Relaxed structures: P4/nmm AgLaOS(001) on Pbcn AlTaO4(010)

5 cells of AgLaOS(001) on 4 of AlTaO4(010), with [2-10] along [100]; the film is strained by +4.8% and −1.5% in the plane and −1.8% along its normal. The learned potential PET-MAD placed the film on the substrate, for up to three pairs of terminations. DFT then relaxed up to 6 Å on each side of the interface, with the rest of the substrate held and the rest of the film rigid, and the same atoms of each slab alone.

The interface (20 Ag, 32 Al, 20 La, 148 O, 20 S and 32 Ta atoms), relaxed in r2SCAN+rVV10:
272
Lattice="8.925 0 0 0 9.4976 0 0 0 53.76" pbc="T T F"
O 3.284 2.503 6.812
O 7.746 2.503 6.812
O 1.181 4.622 6.811
O 5.643 4.622 6.811
O 3.284 7.251 6.812
O 7.746 7.251 6.812
O 1.181 9.371 6.811
O 5.643 9.371 6.811
Al 0 1.188 7.173
Al 4.463 1.188 7.173
Al 0 5.936 7.173
Al 4.463 5.936 7.173
Ta 2.231 3.562 7.993
Ta 6.694 3.562 7.993
Ta 2.231 8.311 7.993
Ta 6.694 8.311 7.993
O 3.498 0.291 8.353
O 7.96 0.291 8.353
O 0.965 2.085 8.352
O 5.427 2.085 8.352
O 3.498 5.04 8.353
O 7.96 5.04 8.353
O 0.965 6.834 8.352
O 5.427 6.834 8.352
O 3.224 2.721 9.731
O 7.686 2.721 9.731
O 1.238 4.404 9.732
O 5.701 4.404 9.732
O 3.224 7.47 9.731
O 7.686 7.47 9.731
O 1.238 9.152 9.732
O 5.701 9.152 9.732
Ta 4.462 1.187 10.033
Ta 8.924 1.187 10.033
Ta 4.462 5.936 10.033
Ta 8.924 5.936 10.033
Al 2.231 3.561 11.099
Al 6.693 3.561 11.099
Al 2.231 8.31 11.099
Al 6.693 8.31 11.099
O 3.275 0.355 11.239
O 7.737 0.355 11.239
O 1.19 2.018 11.238
O 5.652 2.018 11.238
O 3.275 5.104 11.239
O 7.737 5.104 11.239
O 1.19 6.766 11.238
O 5.652 6.766 11.238
O 3.27 2.737 12.517
O 7.732 2.737 12.517
O 1.193 4.386 12.517
O 5.655 4.386 12.517
O 3.27 7.486 12.517
O 7.732 7.486 12.517
O 1.193 9.134 12.517
O 5.655 9.134 12.517
Al 2.231 1.187 12.604
Al 6.694 1.187 12.604
Al 2.231 5.936 12.604
Al 6.694 5.936 12.604
Ta 0 3.562 13.768
Ta 4.463 3.562 13.768
Ta 0 8.31 13.768
Ta 4.463 8.31 13.768
O 3.242 0.387 13.982
O 7.704 0.387 13.982
O 1.221 1.987 13.982
O 5.683 1.987 13.982
O 3.242 5.136 13.982
O 7.704 5.136 13.982
O 1.221 6.736 13.982
O 5.683 6.736 13.982
O 3.452 2.762 15.395
O 7.915 2.762 15.395
O 1.01 4.362 15.395
O 5.473 4.362 15.395
O 3.452 7.51 15.395
O 7.915 7.51 15.395
O 1.01 9.11 15.395
O 5.473 9.11 15.395
Ta 2.231 1.187 15.609
Ta 6.694 1.187 15.609
Ta 2.231 5.936 15.609
Ta 6.694 5.936 15.609
Al 0 3.562 16.773
Al 4.463 3.562 16.773
Al 0 8.31 16.773
Al 4.463 8.31 16.773
O 3.424 0.363 16.861
O 7.886 0.363 16.861
O 1.039 2.011 16.861
O 5.501 2.011 16.861
O 3.424 5.112 16.861
O 7.886 5.112 16.861
O 1.039 6.76 16.861
O 5.501 6.76 16.861
O 3.424 2.737 18.146
O 7.886 2.737 18.146
O 1.039 4.386 18.146
O 5.501 4.386 18.146
O 3.424 7.486 18.146
O 7.886 7.486 18.146
O 1.039 9.134 18.146
O 5.501 9.134 18.146
Al 0 1.187 18.234
Al 4.463 1.187 18.234
Al 0 5.936 18.234
Al 4.463 5.936 18.234
Ta 2.231 3.562 19.398
Ta 6.694 3.562 19.398
Ta 2.231 8.31 19.398
Ta 6.694 8.31 19.398
O 3.452 0.387 19.611
O 7.915 0.387 19.611
O 1.01 1.987 19.611
O 5.473 1.987 19.611
O 3.452 5.136 19.611
O 7.915 5.136 19.611
O 1.01 6.736 19.611
O 5.473 6.736 19.611
O 3.242 2.762 21.025
O 7.704 2.762 21.025
O 1.221 4.362 21.025
O 5.683 4.362 21.025
O 3.242 7.51 21.025
O 7.704 7.51 21.025
O 1.221 9.11 21.025
O 5.683 9.11 21.025
Ta 0 1.187 21.239
Ta 4.463 1.187 21.239
Ta 0 5.936 21.239
Ta 4.463 5.936 21.239
Al 2.231 3.562 22.403
Al 6.694 3.562 22.403
Al 2.231 8.31 22.403
Al 6.694 8.31 22.403
O 3.27 0.363 22.49
O 7.732 0.363 22.49
O 1.193 2.011 22.49
O 5.655 2.011 22.49
O 3.27 5.112 22.49
O 7.732 5.112 22.49
O 1.193 6.76 22.49
O 5.655 6.76 22.49
O 3.287 2.748 23.793
O 7.726 2.721 23.751
O 1.201 4.403 23.751
O 5.64 4.375 23.792
O 3.285 7.498 23.793
O 7.723 7.468 23.751
O 5.64 9.124 23.795
O 1.2 9.15 23.752
Al 2.252 1.193 23.89
Al 6.674 1.181 23.89
Al 2.25 5.944 23.889
Al 6.675 5.928 23.891
Ta 0.003 3.56 24.947
Ta 8.921 8.312 24.945
Ta 4.459 3.569 25.055
Ta 4.466 8.304 25.056
O 7.682 0.341 25.233
O 1.244 2.032 25.234
O 7.684 5.089 25.236
O 1.242 6.783 25.234
O 3.232 0.379 25.275
O 5.695 1.995 25.276
O 3.237 5.135 25.272
O 5.689 6.737 25.275
O 7.991 2.653 26.606
O 0.959 4.461 26.6
O 7.967 7.411 26.601
O 0.941 9.217 26.604
O 3.509 2.708 26.723
O 5.418 4.4 26.735
O 3.504 7.474 26.734
O 5.416 9.163 26.728
Ta 2.23 1.211 26.943
Ta 6.693 1.165 26.942
Ta 6.703 5.89 26.949
Ta 2.22 5.983 26.944
Al 0.032 3.544 27.792
Al 8.901 8.33 27.788
O 3.236 0.214 28.135
O 5.694 2.167 28.132
Al 4.452 3.543 28.06
O 3.246 4.972 28.1
O 5.678 6.899 28.104
Al 4.465 8.322 28.063
O 7.752 0.122 28.206
O 1.181 2.254 28.207
O 7.781 4.845 28.186
O 1.141 7.019 28.18
Ag 6.419 0.275 30.163
Ag 2.52 1.919 30.193
Ag 7.627 3.94 30.25
Ag 4.407 5.912 30.252
Ag 1.027 7.696 30.341
S 4.311 3.552 30.495
S 4.553 8.262 30.511
S 8.861 5.793 31.511
S 1.547 0.203 31.574
S 7.239 2.001 31.632
La 4.408 1.086 32.935
La 0.792 2.958 32.999
La 6.233 4.844 33.027
La 2.581 6.824 33.029
La 8.016 8.721 33.012
O 4.406 5.838 34.114
O 6.171 0.117 34.166
O 2.639 2.059 34.155
O 5.272 3.004 34.17
O 1.756 4.881 34.181
O 7.057 6.796 34.181
O 3.537 8.671 34.162
O 8.869 1.086 34.3
O 7.979 3.931 34.273
O 0.836 7.745 34.265
La 1.729 0.138 35.401
La 7.084 2.037 35.401
La 3.514 3.937 35.401
La 8.869 5.836 35.401
La 5.299 7.736 35.401
S 4.405 1.094 36.922
S 0.835 2.993 36.922
S 6.19 4.893 36.922
S 2.62 6.792 36.922
S 7.975 8.692 36.922
Ag 6.192 0.138 38.638
Ag 8.868 1.088 38.61
Ag 2.622 2.038 38.638
Ag 5.298 2.988 38.61
Ag 7.977 3.937 38.638
Ag 1.728 4.887 38.61
Ag 4.407 5.837 38.638
Ag 7.083 6.787 38.61
Ag 0.837 7.737 38.638
Ag 3.513 8.686 38.61
S 1.728 0.141 40.327
S 7.082 2.041 40.327
S 3.513 3.94 40.327
S 8.867 5.84 40.327
S 5.298 7.739 40.327
La 4.404 1.089 41.853
La 0.834 2.989 41.853
La 6.189 4.888 41.853
La 2.619 6.787 41.853
La 7.974 8.687 41.853
O 6.189 0.142 43.063
O 8.866 1.093 43.068
O 2.619 2.042 43.063
O 5.296 2.992 43.068
O 7.974 3.942 43.063
O 1.726 4.892 43.068
O 4.404 5.841 43.063
O 7.081 6.791 43.068
O 0.834 7.74 43.063
O 3.511 8.691 43.068
La 1.727 0.14 44.233
La 7.082 2.039 44.233
La 3.512 3.939 44.233
La 8.867 5.838 44.233
La 5.297 7.737 44.233
S 4.4 1.109 45.918
S 0.83 3.009 45.918
S 6.185 4.908 45.918
S 2.615 6.808 45.918
S 7.97 8.707 45.918
Ag 8.868 1.105 46.984
Ag 5.299 3.004 46.984
Ag 1.728 4.904 46.984
Ag 7.083 6.803 46.984
Ag 3.514 8.703 46.984

The strained slab of P4/nmm AgLaOS(001) alone (20 Ag, 20 La, 20 O and 20 S atoms), relaxed in r2SCAN+rVV10:
80
Lattice="8.925 0 0 0 9.4976 0 0 0 30.24" pbc="T T F"
Ag 6.195 0.145 6.757
Ag 2.618 2.048 6.758
Ag 7.979 3.945 6.758
Ag 4.406 5.846 6.758
Ag 0.835 7.746 6.757
S 1.729 0.146 7.826
S 7.085 2.046 7.826
S 3.514 3.946 7.825
S 8.869 5.846 7.826
S 5.299 7.745 7.826
La 4.405 1.096 9.494
La 0.835 2.995 9.495
La 6.19 4.895 9.495
La 2.619 6.794 9.495
La 7.975 8.694 9.495
O 6.191 0.146 10.688
O 8.868 1.096 10.694
O 2.621 2.046 10.688
O 5.298 2.996 10.693
O 7.976 3.945 10.688
O 1.728 4.895 10.694
O 4.406 5.845 10.688
O 7.083 6.795 10.693
O 0.836 7.744 10.688
O 3.513 8.694 10.693
La 1.728 0.145 11.897
La 7.083 2.045 11.897
La 3.513 3.944 11.897
La 8.868 5.844 11.897
La 5.298 7.743 11.897
S 4.404 1.101 13.418
S 0.834 3.001 13.418
S 6.189 4.9 13.418
S 2.619 6.8 13.418
S 7.974 8.699 13.418
Ag 6.191 0.146 15.133
Ag 8.867 1.096 15.105
Ag 2.621 2.046 15.133
Ag 5.297 2.995 15.105
Ag 7.976 3.945 15.133
Ag 1.727 4.895 15.105
Ag 4.406 5.845 15.133
Ag 7.082 6.794 15.105
Ag 0.836 7.744 15.133
Ag 3.512 8.694 15.105
S 1.726 0.149 16.822
S 7.082 2.049 16.822
S 3.511 3.948 16.822
S 8.867 5.848 16.822
S 5.296 7.747 16.822
La 4.403 1.097 18.348
La 0.833 2.996 18.348
La 6.188 4.896 18.348
La 2.618 6.795 18.348
La 7.973 8.695 18.348
O 6.188 0.15 19.559
O 8.865 1.1 19.563
O 2.618 2.05 19.559
O 5.295 3 19.563
O 7.973 3.949 19.559
O 1.725 4.899 19.563
O 4.403 5.849 19.559
O 7.08 6.799 19.563
O 0.833 7.748 19.559
O 3.51 8.698 19.563
La 1.726 0.147 20.728
La 7.081 2.047 20.728
La 3.511 3.946 20.728
La 8.866 5.846 20.728
La 5.296 7.745 20.728
S 4.399 1.117 22.413
S 0.829 3.016 22.413
S 6.184 4.916 22.413
S 2.614 6.815 22.413
S 7.969 8.715 22.413
Ag 8.867 1.112 23.479
Ag 5.298 3.012 23.479
Ag 1.728 4.911 23.479
Ag 7.082 6.811 23.479
Ag 3.513 8.71 23.479
